Relaxed structures: In0.5Ga0.5Sb/In0.375Al0.1875Ga0.4375Sb on In0.25Al0.75Sb(001)

Each layer is strained to the substrate's lattice, and an alloy is one quasirandom cell.

Bulk In0.375Al0.1875Ga0.4375Sb, strained in its (001) plane (3 Al, 7 Ga, 6 In and 16 Sb atoms), relaxed in r2SCAN+rVV10:
32
Lattice="8.8459 0 0 0 8.8459 0 0 0 12.5941" pbc="T T T"
Al 0.029 4.451 0.829
Ga 4.388 4.453 0.837
Al 0.03 8.809 0.837
Ga 4.389 8.812 0.846
Sb 6.624 4.519 2.266
Sb 6.623 8.742 2.314
Sb 2.22 0 2.415
Sb 2.218 4.423 2.367
Ga 2.225 2.242 3.896
In 6.63 2.235 3.894
Ga 2.22 6.605 3.889
Ga 6.622 6.601 3.883
Sb 4.421 6.55 5.389
Sb 8.844 6.554 5.369
Sb 0.108 2.294 5.478
Sb 4.324 2.301 5.495
Al 0.033 4.461 7.027
Ga 4.387 4.462 7.031
In 0.04 8.811 7.029
In 4.385 8.814 7.036
Sb 6.624 4.428 8.489
Sb 2.22 4.53 8.605
Sb 6.635 0.004 8.657
Sb 2.213 8.746 8.772
In 2.216 2.254 10.279
In 6.626 2.259 10.276
Ga 2.223 6.598 10.282
In 6.631 6.594 10.276
Sb 0.103 6.618 11.872
Sb 4.328 6.621 11.89
Sb 4.421 2.22 11.997
Sb 8.843 2.218 11.983

A superlattice of the two layers (5 Al, 24 Ga, 19 In and 48 Sb atoms), relaxed in r2SCAN:
96
Lattice="8.8459 0 0 0 8.8459 0 0 0 38.0249" pbc="T T T"
Ga 4.426 4.451 0.693
Ga 8.835 4.459 0.688
Ga 4.429 8.811 0.717
In 8.835 8.814 0.756
Sb 2.209 4.45 2.17
Sb 6.628 4.495 2.22
Sb 2.323 8.831 2.303
Sb 6.517 8.763 2.351
In 6.592 2.248 3.925
In 2.255 2.261 3.922
Ga 6.587 6.587 3.879
In 2.246 6.595 3.958
Sb 8.719 6.629 5.453
Sb 0.001 2.208 5.571
Sb 4.54 6.528 5.576
Sb 4.424 2.319 5.694
Ga 4.467 4.463 7.236
In 8.804 4.459 7.221
In 4.462 8.81 7.229
In 8.795 8.802 7.224
Sb 2.309 4.528 8.772
Sb 6.536 4.426 8.891
Sb 2.206 8.738 8.883
Sb 6.628 0.004 9.002
In 2.243 2.247 10.425
Ga 6.595 2.251 10.446
Ga 2.246 6.595 10.429
Ga 6.602 6.602 10.439
Sb 0 6.53 11.882
Sb 8.742 2.321 11.981
Sb 4.426 6.627 11.992
Sb 4.521 2.214 12.091
Ga 8.805 4.46 13.539
Ga 4.463 8.812 13.543
In 8.807 8.816 13.517
Ga 4.454 4.453 13.555
Sb 2.299 0.011 15.049
Sb 2.204 4.417 14.987
Sb 6.631 4.527 15.12
Sb 6.548 8.74 15.183
In 2.235 2.23 16.744
In 6.615 2.224 16.75
In 2.226 6.621 16.707
Ga 6.608 6.619 16.775
Sb 8.777 6.644 18.33
Sb 0.002 2.196 18.443
Sb 4.479 6.628 18.379
Sb 4.425 2.213 18.49
Al 0.002 4.453 19.868
Ga 4.419 4.454 19.919
Al 0.001 8.809 19.918
Ga 4.419 8.811 19.937
Sb 2.21 4.445 21.408
Sb 6.638 4.497 21.374
Sb 6.629 8.761 21.436
Sb 2.218 8.827 21.471
Ga 2.223 2.247 22.951
In 6.638 2.236 23.025
Ga 2.219 6.604 22.974
Ga 6.63 6.596 22.977
Sb 4.421 6.549 24.483
Sb 0.005 6.553 24.471
Sb 0.129 2.295 24.58
Sb 4.309 2.302 24.588
Al 0.041 4.461 26.133
Ga 4.384 4.461 26.134
In 0.048 8.811 26.139
In 4.381 8.814 26.143
Sb 6.628 4.428 27.597
Sb 2.221 4.532 27.719
Sb 6.639 0.008 27.772
Sb 2.214 8.747 27.894
In 2.215 2.26 29.402
In 6.63 2.266 29.401
Ga 2.224 6.595 29.406
In 6.636 6.592 29.398
Sb 0.11 6.608 31.008
Sb 4.327 6.616 31.016
Sb 0.002 2.23 31.12
Sb 4.42 2.224 31.122
Al 0.038 4.453 32.591
Ga 4.386 4.452 32.571
Al 0.037 8.809 32.554
Ga 4.385 8.812 32.562
Sb 6.612 4.527 34.012
Sb 6.627 8.733 34.012
Sb 2.218 0.003 34.146
Sb 2.238 4.417 34.145
In 6.617 2.213 35.594
Ga 2.234 6.624 35.645
Ga 6.608 6.621 35.623
Ga 2.242 2.22 35.68
Sb 8.838 6.566 37.098
Sb 0.064 2.285 37.201
Sb 4.427 6.641 37.177
Sb 4.372 2.197 37.276
